Relaxed point defects in SrGd2O4 (Pnma)

Each is one defect in a periodic cell, named by the atoms that it adds and removes. Nearby atoms may have rearranged, and its site needn't be the most stable one. Unless it was free, the lattice is the bulk crystal's, which may come from another functional.

One O vacancy (Gd24O47Sr12), relaxed in r2SCAN:
83
Lattice="10.1304 0 0 0 10.409 0 10.1304 10.409 12.0545" pbc="T T T"
O 3.749 2.607 0.227
O 3.748 6.072 0.227
O 3.749 9.537 0.227
O 10.851 6.072 0.943
O 10.854 2.607 0.96
O 10.854 9.537 0.96
Gd 9.276 4.34 1.324
Gd 9.276 7.804 1.324
Gd 9.289 11.276 1.345
Gd 5.81 2.599 1.375
Gd 5.817 6.072 1.361
Gd 5.81 9.545 1.375
Sr 2.535 4.342 1.782
Sr 2.535 7.801 1.782
Sr 2.545 11.276 1.795
O 7.952 2.601 2.183
O 7.947 6.072 2.171
O 7.952 9.543 2.183
O 5.17 4.341 2.618
O 5.17 7.803 2.618
O 5.138 11.276 2.614
O 10.2 4.358 3.407
O 10.2 7.785 3.407
O 10.221 11.276 3.427
O 13.015 6.072 3.837
O 13.006 9.516 3.812
O 13.006 13.037 3.812
Sr 7.589 4.342 4.232
Sr 7.589 7.802 4.232
Sr 7.588 11.276 4.245
Gd 10.873 9.502 4.609
Gd 10.873 13.051 4.609
Gd 4.218 4.336 4.688
Gd 10.886 6.072 4.674
Gd 4.218 7.808 4.688
Gd 4.19 11.276 4.718
O 5.793 6.072 5.075
O 5.785 9.538 5.081
O 5.785 13.015 5.081
O 8.807 6.072 5.805
O 8.821 9.553 5.804
O 8.821 13 5.804
O 11.456 7.792 6.23
O 11.456 14.761 6.23
O 14.462 7.802 6.992
O 14.49 11.276 7.014
O 14.462 14.751 6.992
Gd 9.389 7.812 7.375
Gd 16.034 9.536 7.369
Gd 9.333 11.276 7.415
Gd 16.034 13.017 7.369
Gd 9.389 14.741 7.375
Gd 16.037 16.481 7.366
Sr 12.655 16.481 7.813
Sr 12.699 9.507 7.864
Sr 12.699 13.046 7.864
O 7.251 7.808 8.202
O 7.239 11.276 8.223
O 7.251 14.744 8.202
O 10.053 9.55 8.623
O 10.053 13.003 8.623
O 10.054 16.481 8.616
O 15.102 9.537 9.457
O 15.102 13.016 9.457
O 15.119 16.481 9.46
O 12.311 11.276 9.909
O 12.307 14.748 9.893
O 12.307 18.214 9.893
Sr 17.71 9.537 10.276
Sr 17.71 13.016 10.276
Sr 17.717 16.481 10.254
Gd 10.96 9.544 10.718
Gd 14.447 11.276 10.709
Gd 10.96 13.008 10.718
Gd 14.446 14.749 10.709
Gd 10.96 16.481 10.707
Gd 14.446 18.213 10.709
O 9.39 11.276 11.099
O 9.387 14.744 11.085
O 9.387 18.218 11.085
O 16.515 11.276 11.845
O 16.52 14.744 11.842
O 16.52 18.218 11.842
